Relaxed structures: amorphous Ge30Si16Se54

A learned potential made each cell by melting and quenching, and DFT then relaxed it at 0 K.

A cell of the glass, with its volume free (30 Ge, 54 Se and 16 Si atoms), relaxed in r2SCAN+rVV10:
100
Lattice="13.9186 0 0 0 13.9186 0 0 0 13.9186" pbc="T T T"
Se 12.746 10.562 0.144
Ge 7.38 13.447 0.119
Ge 1.752 8.504 0.185
Si 9.66 8.553 0.278
Se 9.796 12.288 0.591
Se 4.342 3.247 0.904
Ge 10.734 3.608 0.858
Si 1.685 1.208 1.387
Se 12.309 5.446 1.376
Se 7.011 5.778 1.387
Se 0.281 13.282 1.644
Ge 2.526 4.7 1.681
Se 6.485 10.865 2.099
Se 7.426 2.082 2.339
Si 8.789 11.049 2.275
Ge 2.393 12 2.325
Se 0.852 3.058 2.405
Se 9.75 9.006 2.537
Se 3.579 0.491 2.57
Ge 1.68 9.257 2.634
Se 3.959 8.072 2.91
Si 7.148 4.193 3.049
Ge 9.794 2.615 3.051
Se 0.355 7.286 3.413
Ge 2.788 5.99 3.919
Se 9.044 4.764 4.085
Se 8.794 12.409 4.121
Se 5.27 4.361 4.459
Se 7.087 7.682 4.688
Se 12.35 0.07 4.758
Ge 2.38 0.864 4.812
Se 12.271 10.581 4.766
Se 1.937 12.137 4.844
Si 5.001 8.593 4.981
Si 10.799 12.292 5.223
Se 4.977 10.755 5.433
Si 13.694 12.227 5.557
Si 13.844 7.311 5.69
Si 6.059 6.001 5.899
Se 4.563 0.563 6.032
Se 11.57 7.142 6.01
Se 11.249 3.251 6.158
Se 0.496 5.166 6.274
Se 4.158 7.155 6.565
Ge 13.084 1.703 6.803
Se 1.024 8.967 6.76
Ge 7.189 10.736 6.848
Si 12.221 5.125 6.923
Se 3.14 3.627 7.279
Ge 7.437 0.568 7.379
Se 10.142 12.355 7.395
Se 7.308 5.238 7.568
Ge 8.534 7.437 7.747
Se 0.1 12.385 7.78
Si 4.108 1.682 7.973
Ge 13.138 9.994 8.212
Ge 3.844 12.325 8.154
Ge 11.357 0.439 8.286
Se 6.633 8.911 8.412
Se 6.441 12.445 8.627
Se 9.272 1.596 8.862
Se 6.153 2.248 8.887
Se 11.548 5.237 9.135
Si 2.046 4.065 9.247
Se 0.289 2.598 9.366
Se 3.047 0.364 9.456
Se 1.599 6.287 9.562
Ge 11.368 7.785 9.652
Se 9.01 7.125 10.278
Ge 4.879 5.456 10.521
Ge 3.012 11.166 10.523
Ge 9.139 13.465 10.451
Se 0.564 10.415 10.601
Se 11.751 13.889 10.646
Ge 7.959 9.422 10.69
Ge 12.833 3.86 10.887
Se 3.372 3.539 11.005
Se 4.255 9.156 10.997
Se 10.487 10.518 10.995
Ge 5.671 1.679 11.377
Ge 10.889 2.336 11.609
Ge 0.418 5.721 11.611
Ge 12.586 7.44 11.818
Se 6.642 4.086 11.877
Se 8.204 1.074 12.25
Se 6.629 11.823 12.352
Si 13.915 9.253 12.564
Se 9.8 4.829 12.815
Se 4.317 6.498 12.894
Se 3.046 12.005 12.933
Ge 0.585 13.151 12.975
Se 1.895 1.371 13.093
Si 10.612 10.441 13.204
Se 7.491 8.312 13.319
Ge 3.812 9.663 13.3
Ge 1.952 6.057 13.563
Ge 11.13 6.633 13.62
Se 11.873 1.72 13.763
Si 5.606 4.81 13.826
Si 6.183 10.185 13.849

A cell of the glass, with its volume free (30 Ge, 54 Se and 16 Si atoms), relaxed in r2SCAN+rVV10:
100
Lattice="13.8643 0 0 0 13.8643 0 0 0 13.8643" pbc="T T T"
Se 7.375 3.496 0.431
Se 4.662 1.193 0.645
Se 11.309 0.493 0.795
Se 3.624 8.248 1.243
Ge 13.424 12.931 1.229
Si 1.745 3.864 1.376
Se 11.6 8.635 1.401
Se 4.002 4.427 1.517
Si 8.429 11.13 1.527
Se 7.396 13.117 1.481
Ge 1.336 9.222 1.712
Se 7.155 9.272 1.744
Se 2.03 11.575 1.708
Se 11.479 4.203 1.853
Se 0.787 5.839 1.877
Ge 4.939 10.29 1.921
Ge 12.156 10.849 2.475
Ge 9.466 0.157 2.603
Se 1.389 2.183 2.906
Ge 9.345 3.361 2.915
Ge 3.034 6.356 2.958
Se 8.68 5.89 3.25
Se 9.881 11.427 3.315
Ge 3.74 11.561 3.881
Si 12.024 4.164 4.013
Ge 1.081 8.287 4.455
Si 0.223 3.232 4.585
Se 12.912 9.987 4.737
Se 12.683 13.573 4.753
Se 11.961 6.296 4.934
Se 3.34 9.222 4.912
Se 10.555 2.797 5.038
Se 5.457 4.758 4.999
Si 7.478 5.872 5.1
Se 6.096 11.957 5.209
Se 3.565 1.185 5.356
Se 7.257 1.609 5.501
Se 6.71 8.021 5.635
Si 13.706 1.381 5.979
Se 1.406 4.616 6.015
Si 13.444 11.854 6.024
Ge 5.519 0.179 6.277
Si 6.567 3.525 6.577
Si 13.465 5.948 6.596
Se 1.793 12.068 6.578
Se 9.312 12.897 6.582
Si 1.879 0.521 6.76
Se 8.348 4.894 6.985
Se 0.373 8.029 7.048
Se 10.063 9.164 7.203
Ge 3.692 9.304 7.463
Ge 7.68 9.354 7.51
Ge 5.61 10.898 7.463
Ge 5.297 7.108 7.627
Se 12.407 1.741 7.811
Si 10.349 11.315 7.869
Se 12.613 11.591 8.141
Se 5.384 2.899 8.384
Se 12.203 5.343 8.407
Ge 5.876 13.131 8.543
Si 8.309 13.423 8.589
Se 9.168 1.674 8.81
Se 2.31 1.378 8.853
Ge 1.735 8.096 9.246
Se 7.1 7.928 9.403
Ge 0.121 2.076 9.563
Se 2.149 5.631 9.551
Ge 5.31 4.937 9.761
Se 9.275 11.741 9.853
Ge 0.032 4.644 9.957
Ge 5.416 9.72 10.011
Se 2.53 11.721 10.214
Se 7.835 4.625 10.629
Ge 4.565 13.023 10.707
Si 8.673 2.465 10.877
Ge 13.651 7.939 11.184
Se 13.462 0.39 11.262
Ge 10.65 6.148 11.288
Se 3.86 8.316 11.26
Se 11.292 8.785 11.268
Se 4.366 3.456 11.723
Se 7.221 0.922 11.759
Se 6.073 11.399 11.804
Se 10.573 2.91 11.989
Se 13.121 5.679 12.095
Ge 2.722 10.249 12.096
Ge 10.91 0.403 12.179
Si 7.686 5.279 12.906
Ge 3.447 13.757 12.865
Si 5.904 2.339 13.019
Se 6.038 6.75 13.049
Se 13.074 11.263 12.976
Ge 3.791 5.618 13.069
Ge 0.707 9.288 13.112
Se 1.066 3.082 13.214
Ge 1.014 0.651 13.313
Se 9.417 11.093 13.299
Si 11.271 9.814 13.368
Se 9.573 6.368 13.477
Ge 4.125 11.463 13.676

A cell of the glass, with its volume free (30 Ge, 54 Se and 16 Si atoms), relaxed in r2SCAN+rVV10:
100
Lattice="14.057 0 0 0 14.057 0 0 0 14.057" pbc="T T T"
Ge 6.127 0.003 0.091
Se 11.357 3.053 0.098
Se 1.089 3.174 0.065
Ge 7.077 5.081 0.208
Ge 11.939 12.031 0.236
Ge 0.483 5.666 0.276
Ge 12.606 9.572 0.286
Se 9.722 7.139 0.381
Se 5.259 3.402 0.721
Se 9.561 11.901 0.715
Ge 9.318 0.487 1.282
Ge 13.207 14.013 1.268
Ge 12.536 4.715 1.433
Si 4.264 7.039 1.397
Si 1.446 13.351 1.375
Se 4.078 9.285 1.795
Ge 1.741 9.521 1.828
Se 8.603 3.768 1.853
Se 2.876 0.769 2.337
Ge 10.98 6.45 2.348
Se 6.415 6.735 2.312
Si 6.592 2.736 2.372
Se 6.823 0.394 2.458
Ge 12.431 8.558 2.572
Se 3.155 5.705 2.899
Ge 3.982 12.589 2.92
Se 1.482 11.625 3.013
Se 0.615 7.954 3.179
Ge 12.145 1.067 3.308
Se 13.473 3.354 3.324
Se 10.889 12.181 3.716
Ge 9.039 5.487 3.835
Si 5.196 5.518 3.95
Si 11.519 10.012 4.277
Se 5.865 3.354 4.418
Se 7.059 11.207 4.369
Se 13.973 0.075 4.751
Se 9.726 8.765 4.789
Se 10.079 3.642 5.154
Si 12.253 4.099 5.184
Si 12.359 12.714 5.408
Se 4.081 13.4 5.356
Se 12.798 6.269 5.613
Ge 5.749 8.647 5.607
Si 6.288 12.807 5.661
Se 7.673 0.577 5.809
Se 12.968 10.583 5.989
Se 5.373 6.204 6.057
Ge 8.828 10.59 6.241
Se 2.315 5.105 6.59
Se 11.022 13.836 6.899
Se 13.262 3.068 6.958
Si 0.1 5.142 7.112
Se 1.87 8.915 7.194
Ge 4.132 9.767 7.263
Se 7.643 8.553 7.368
Ge 3.671 12.235 7.706
Se 4.931 1.847 7.847
Si 6.815 0.594 7.911
Se 6.265 12.346 7.989
Si 2.196 6.862 8.066
Se 0.58 13.447 8.139
Se 7.966 4.741 8.161
Si 12.462 13.741 8.655
Se 0.222 6.273 9.098
Se 10.695 7.002 9.144
Se 9.52 11.718 9.269
Se 8.328 0.992 9.525
Si 4.604 9.076 9.522
Se 3.99 6.788 9.562
Ge 7.017 9.011 9.697
Se 12.02 1.6 9.83
Si 8.906 5.869 9.921
Ge 7.679 3.235 9.962
Si 11.627 11.958 9.994
Si 4.463 1.751 10.084
Se 2.202 2.186 10.295
Se 12.699 9.974 10.25
Ge 1.536 13.624 10.442
Ge 10.692 8.71 10.843
Se 5.545 3.53 11.047
Ge 8.708 10.229 11.034
Se 7.384 7.054 11.108
Se 4.922 13.83 11.078
Se 9.307 4.149 11.422
Se 3.61 9.963 11.352
Ge 13.447 0.627 11.46
Ge 2.519 7.752 11.744
Se 11.561 13.112 12.092
Se 13.049 6.117 12.346
Ge 3.073 3.04 12.619
Ge 8.35 12.346 12.552
Ge 11.517 7.792 12.98
Ge 3.885 0.623 13.24
Se 8.082 1.114 13.277
Se 4.218 6.469 13.296
Se 2.493 12.671 13.508
Ge 13.262 1.732 13.625
Se 0.864 9.662 13.689
Se 6.324 11.728 13.838

A cell of the glass, with its volume free (30 Ge, 54 Se and 16 Si atoms), relaxed in r2SCAN+rVV10:
100
Lattice="14.0434 0 0 0 14.0434 0 0 0 14.0434" pbc="T T T"
Ge 1.229 4.965 0.284
Se 0.294 2.781 0.421
Si 4.741 11.813 0.364
Se 2.593 10.952 0.678
Ge 9.888 7.294 0.821
Se 10.829 1.982 1.092
Se 8.53 12.952 1.092
Se 0.194 8.371 1.209
Se 10.49 9.534 1.208
Se 6.21 10.298 1.202
Ge 13.347 6.155 1.275
Se 4.851 13.773 1.498
Ge 3.253 5.143 1.737
Ge 4.131 7.503 1.85
Se 12.364 12.614 1.892
Se 5.036 3.539 1.967
Si 6.795 5.019 1.968
Ge 10.416 14.001 2.21
Si 0.552 2.85 2.697
Se 6.275 7.024 2.938
Ge 3.501 9.969 2.907
Se 1.24 0.697 2.958
Ge 9.903 6.096 3.057
Se 8.448 4.206 3.334
Ge 12.25 5.389 3.364
Se 1.85 4.523 3.591
Ge 11.633 10.465 3.701
Se 12.619 3.081 3.819
Se 1.259 10.899 3.908
Se 9.268 11.233 4.045
Se 10.281 0.691 4.458
Se 9.595 7.853 4.701
Se 6.931 0.436 4.856
Se 0.062 8.183 5.059
Se 4.459 11.951 5.105
Si 1.662 0.429 5.169
Si 2.222 12.236 5.418
Si 10.292 12.659 5.434
Si 12.912 6.292 5.455
Se 3.396 7.04 5.515
Se 12.348 11.824 5.734
Se 3.484 1.616 5.9
Se 5.99 4.557 6.017
Si 5.025 13.979 5.993
Se 13.881 0.89 6.455
Ge 10.939 7.101 6.542
Si 1.369 7.068 6.597
Se 0.286 5.028 6.687
Si 7.677 0.287 7.003
Si 4.539 5.881 7.11
Se 9.383 12.922 7.522
Se 8.487 2.346 7.557
Se 9.489 5.551 7.576
Ge 13.929 9.883 7.732
Se 2.016 12.083 7.771
Ge 6.597 3.664 8.131
Se 11.257 8.943 8.094
Se 5.806 13.717 8.139
Se 11.819 2.679 8.313
Si 0.614 13.859 8.332
Se 3.055 4.65 8.401
Se 5.622 7.333 8.512
Se 1.451 8.101 8.601
Si 10.85 4.511 9.151
Ge 4.619 3.157 9.618
Se 1.344 1.497 9.669
Ge 7.271 5.553 9.693
Se 12.873 12.923 9.664
Ge 10.176 1.572 9.866
Se 12.527 5.816 9.888
Se 7.994 9.466 10.047
Ge 13.77 10.628 10.137
Ge 3.797 6.611 10.267
Ge 11.158 7.71 10.253
Ge 3.617 0.845 10.443
Se 9.392 3.915 10.811
Ge 8.671 7.367 10.858
Se 1.773 11.438 11.188
Se 8.544 12.7 11.245
Se 5.43 4.802 11.288
Se 12.085 1.777 11.749
Ge 12.41 9.269 11.757
Se 4.605 9.013 11.877
Ge 13.836 13.891 11.907
Se 1.26 5.952 12.168
Ge 8.219 10.496 12.282
Se 5.061 12.477 12.268
Ge 2.38 9.641 12.607
Se 3.318 1.75 12.739
Se 6.966 1.641 12.892
Ge 0.382 8.141 12.864
Si 8.593 0.013 13.079
Ge 10.698 10.524 13.052
Si 10.795 0.685 13.28
Ge 7.94 7.272 13.339
Si 5.065 0.476 13.363
Ge 12.004 12.614 13.487
Se 11.564 5.983 13.7
Se 7.586 4.951 13.862
Ge 5.624 8.241 13.989

A cell of the glass, with its volume free (30 Ge, 54 Se and 16 Si atoms), relaxed in r2SCAN+rVV10:
100
Lattice="13.9778 0 0 0 13.9778 0 0 0 13.9778" pbc="T T T"
Si 6.652 3.741 0.05
Se 13.279 1.239 0.193
Ge 9.264 12.9 0.281
Se 3.471 9.201 0.382
Se 4.395 12.869 0.448
Si 11.7 9.731 0.454
Se 11.659 12.005 0.466
Ge 1.444 0.004 0.862
Se 7.397 5.551 1.172
Se 13.847 4.709 1.412
Ge 4.922 6.292 1.446
Se 5.526 2.402 1.599
Si 12.994 2.634 2.006
Ge 9.806 0.737 2.162
Se 10.759 3.01 2.288
Ge 8.794 11.839 2.544
Se 8.879 9.441 2.576
Ge 4.431 11.977 2.69
Se 5.704 8.352 2.787
Ge 11.245 9.245 2.766
Ge 3.383 9.549 2.844
Ge 7.46 1.137 2.908
Ge 2.27 1.681 2.859
Se 0.787 7.829 2.857
Se 0.145 11.84 3.074
Si 13.422 6.031 3.229
Se 11.181 6.761 3.234
Ge 5.657 4.252 3.417
Ge 6.692 12.773 3.352
Ge 3.036 5.473 3.522
Ge 10.744 12.989 3.732
Se 13.964 1.735 3.843
Se 3.175 13.605 4.229
Ge 12.539 10.665 4.517
Se 3.618 3.262 4.67
Si 5.662 7.567 4.945
Si 1.403 12.236 4.915
Se 7.485 2.364 5.028
Ge 0.296 8.907 5.023
Se 13.933 5.081 5.274
Se 7.486 6.211 5.285
Se 3.635 6.831 5.525
Se 2.23 10.261 5.704
Ge 11.35 7.076 5.833
Se 6.568 12.644 5.753
Se 10.086 0.136 5.958
Ge 11.768 3.419 6.136
Se 9.962 9.013 6.139
Se 6.304 9.364 6.229
Si 7.821 0.448 6.261
Se 0.378 13.362 6.597
Ge 13.676 7.144 6.723
Si 8.035 7.945 6.68
Ge 4.887 2.405 6.816
Se 10.291 5.27 6.876
Ge 12.62 11.646 6.939
Se 2.464 2.4 8.016
Se 5.488 4.481 8.062
Ge 11.016 13.213 8.119
Se 4.015 12.936 8.294
Se 12.55 2.455 8.393
Ge 12.798 9.516 8.392
Se 7.422 0.893 8.488
Se 1.518 5.614 8.503
Se 1.246 9.358 8.849
Se 8.105 7.301 8.91
Se 4.447 8.625 8.86
Se 9.672 11.031 8.99
Si 6.167 13.053 9.072
Ge 3.449 4.331 9.194
Ge 7.304 11.038 9.314
Se 9.079 3.643 9.365
Ge 2.91 0.639 9.56
Si 6.556 8.771 9.697
Si 1.11 7.38 9.917
Si 10.976 2.616 9.996
Se 12.913 6.933 10.592
Se 0.934 0.066 10.652
Se 12.744 10.847 10.68
Se 10.557 0.551 10.996
Si 4.012 8.841 11.104
Se 6.723 12.494 11.209
Se 3.238 10.978 11.28
Se 4.369 1.385 11.375
Ge 10.347 11.576 11.403
Si 3.668 3.614 11.487
Ge 8.993 4.607 11.633
Se 2.488 7.228 11.757
Si 12.502 8.831 11.796
Se 11.454 3.829 11.938
Se 6.134 8.491 11.932
Se 1.618 3.595 12.428
Se 5.262 4.869 12.523
Ge 1.891 1.188 12.612
Se 7.96 2.429 12.746
Se 10.339 8.887 12.679
Ge 10.578 1.715 13.211
Si 3.02 11.221 13.528
Se 13.683 8.8 13.72
Se 0.876 11.971 13.675

A cell of the glass, with its volume free (30 Ge, 54 Se and 16 Si atoms), relaxed in r2SCAN+rVV10:
100
Lattice="14.0343 0 0 0 14.0343 0 0 0 14.0343" pbc="T T T"
Si 10.365 6.164 0.107
Se 9.741 0.306 0.158
Ge 1.785 13.456 0.245
Ge 14.031 9.523 0.429
Si 8.161 12.753 0.504
Se 12.559 5.935 0.653
Se 9.039 10.656 0.845
Se 6.502 3.276 0.891
Se 5.701 8.382 0.931
Se 13.904 0.822 0.957
Si 3.558 9.122 1.143
Ge 4.05 3.782 1.34
Si 11.201 11.095 1.434
Ge 1.235 11.402 1.569
Ge 4.615 6.257 1.693
Se 3.345 0.684 1.761
Se 2.303 7.314 1.801
Ge 11.315 3.012 2.003
Se 9.094 6.506 1.981
Se 11.957 9.088 2.23
Se 6.768 13.044 2.296
Ge 10.254 0.779 2.435
Si 1.384 1.496 2.511
Se 3.427 10.895 2.536
Si 6.961 2.746 3.035
Se 1.17 3.718 2.988
Si 9.964 4.744 3.166
Si 7.99 0.659 3.307
Se 11.369 12.602 3.273
Ge 13.92 12.318 3.471
Ge 12.981 3.321 3.779
Se 5.221 6.016 3.979
Se 5.043 2.53 4.266
Ge 0.802 0.322 4.534
Se 8.227 4.077 4.458
Ge 2.881 6.483 4.49
Ge 11.713 9.198 4.737
Ge 11.693 5.067 4.929
Se 13.135 7.032 4.92
Se 7.201 8.744 4.95
Se 13.954 10.477 5.098
Se 12.857 1.411 5.262
Se 7.955 0.41 5.574
Se 4.46 13.15 5.603
Si 5.748 1.002 5.812
Se 3.363 8.544 5.881
Ge 7.346 10.957 6.069
Ge 2.466 0.182 6.417
Se 2.552 4.136 6.394
Si 5.558 8.321 6.429
Ge 11.658 4.093 7.275
Ge 0.116 6.91 7.318
Ge 13.283 11.606 7.267
Se 5.701 6.197 7.468
Se 9.725 10.681 7.456
Se 1.733 12.182 7.727
Ge 3.135 2.257 7.807
Se 10.64 0.234 7.904
Se 5.528 1.962 7.863
Se 9.342 3.63 7.889
Se 5.832 10.039 7.944
Ge 3.038 6.007 8.038
Se 13.191 9.183 8.179
Ge 13.39 2.395 8.362
Se 12.028 6.189 8.508
Se 8.819 7.504 8.626
Si 9.501 12.5 8.759
Se 7.248 12.923 9
Si 9.96 1.959 9.302
Si 6.882 6.71 9.437
Ge 8.018 9.714 9.428
Se 0.707 4.255 9.46
Se 2.752 8.898 9.637
Se 4.177 4.686 10.003
Si 0.556 9.233 9.992
Si 1.616 12.718 10.01
Ge 2.586 2.742 10.303
Se 11.871 2.496 10.423
Ge 12.71 5.118 10.748
Se 3.717 12.748 10.715
Se 0.583 0.502 10.839
Se 7.384 4.914 10.754
Se 0.038 11.28 10.841
Se 5.954 8.183 10.919
Se 8.392 1.64 10.971
Ge 9.835 5.696 10.988
Se 10.114 12.219 10.964
Si 8.156 13.394 11.042
Se 0.019 7.652 11.559
Ge 2.518 7.79 11.806
Ge 2.792 0.6 12.143
Ge 4.032 5.702 12.236
Se 9.768 7.672 12.554
Se 6.732 12.791 12.721
Ge 6.549 6.512 12.752
Se 2.781 9.844 13.136
Se 9.831 4.15 13.151
Se 2.713 4.041 13.298
Ge 12.297 3.6 13.744
Se 12.541 11.529 13.741
